Relaxed surfaces of BaTe (Cmcm)

Miller indices refer to the conventional cell with roughly a = 4.6 Å, b = 13.1 Å, c = 5.3 Å. A slab's termination, or an adsorbate's site, needn't be the most stable one. Unless it was free, the lattice is the bulk crystal's, which may come from another functional.

A (111) slab (10 Ba and 10 Te atoms), relaxed in r2SCAN+rVV10 with the first 4 atoms held:
20
Lattice="6.9503 0 0 1.3906 6.6286 0 0 0 29.8423" pbc="T T F"
Ba 5.211 0.35 14.482
Te 1.736 0.382 14.49
Te 5.211 3.623 15.352
Ba 1.736 3.655 15.36
Te 7.267 1.857 7.658
Ba 3.823 1.862 7.838
Te 4.107 5.162 8.54
Ba 7.602 5.118 8.567
Ba 1.031 1.119 11.087
Te 4.522 1.174 11.134
Te 1.132 4.416 11.944
Ba 4.608 4.476 11.952
Ba 3.73 6.158 17.89
Te 7.206 6.218 17.898
Te 2.426 2.83 18.708
Ba 5.916 2.886 18.756
Te 4.231 5.472 21.302
Ba 7.687 5.515 21.275
Ba 3.124 2.143 22.004
Te 6.631 2.147 22.184
